Relaxed surfaces of GaAlAsP (Pmm2)

Miller indices refer to the conventional cell with roughly a = 3.9 Å, b = 3.9 Å, c = 5.6 Å. A slab's termination, or an adsorbate's site, needn't be the most stable one. Unless it was free, the lattice is the bulk crystal's, which may come from another functional.

A (112) slab (7 Al, 7 As, 7 Ga and 7 P atoms), relaxed in r2SCAN+rVV10 with the first 12 atoms held:
28
Lattice="5.555 0 0 -0.0016 7.8532 0 0 0 25.7854" pbc="T T F"
P 4.167 1.996 10.927
Ga 0 3.928 10.897
As 4.166 5.925 10.93
Al 0.001 0.067 10.962
P 1.39 0.031 12.891
Ga 2.778 1.964 12.86
As 1.389 3.96 12.893
Al 2.778 5.956 12.925
Ga 0 7.852 14.823
As 4.167 1.995 14.856
Al 0.001 3.991 14.889
P 4.167 5.92 14.854
As 4.004 2.023 6.743
P 4.039 5.895 6.862
Ga 5.13 0.009 7.421
Al 5.215 3.982 7.456
Al 2.841 2.037 8.914
Ga 2.794 5.883 8.881
As 1.42 0.046 8.967
P 1.424 3.947 8.982
As 1.421 0.02 16.827
P 1.426 3.967 16.796
Al 2.805 2.033 16.913
Ga 2.838 5.882 16.861
Ga 5.226 3.951 18.336
Al 5.126 0.043 18.358
P 4.062 2.029 18.911
As 3.986 5.883 19.054

A (100) slab (4 Al, 4 As, 4 Ga and 4 P atoms), relaxed in r2SCAN+rVV10 with the first 8 atoms held:
16
Lattice="3.9286 0 0 0 5.5511 0 0 0 27.6861" pbc="T T F"
Ga 0 0.006 10.897
As 1.964 1.441 10.897
Al 1.964 2.875 12.861
P 0 4.213 12.861
Ga 0 0.006 14.825
As 1.964 1.441 14.825
Al 1.964 2.875 16.789
P 0 4.213 16.789
As 1.964 1.564 6.722
Ga 0 0.397 7.459
Al 1.964 2.822 8.845
P 0 4.168 8.965
As 1.964 1.421 18.769
Ga 0 5.53 18.796
Al 1.964 3.245 20.337
P 0 4.367 20.864

A (010) slab (4 Al, 4 As, 4 Ga and 4 P atoms), relaxed in r2SCAN+rVV10 with the first 8 atoms held:
16
Lattice="3.9274 0 0 0 5.5511 0 0 0 27.6899" pbc="T T F"
P 1.964 1.338 10.899
Ga 0 5.545 10.899
Al 1.964 2.676 12.863
As 0 4.11 12.863
P 1.964 1.338 14.827
Ga 0 5.545 14.827
Al 1.964 2.676 16.791
As 0 4.11 16.791
P 1.964 1.473 6.829
Ga 0 0.354 7.384
Al 1.964 2.641 8.885
As 0 4.074 8.934
P 1.964 1.307 18.739
Ga 0 5.499 18.842
Al 1.964 3.078 20.265
As 0 4.261 20.98
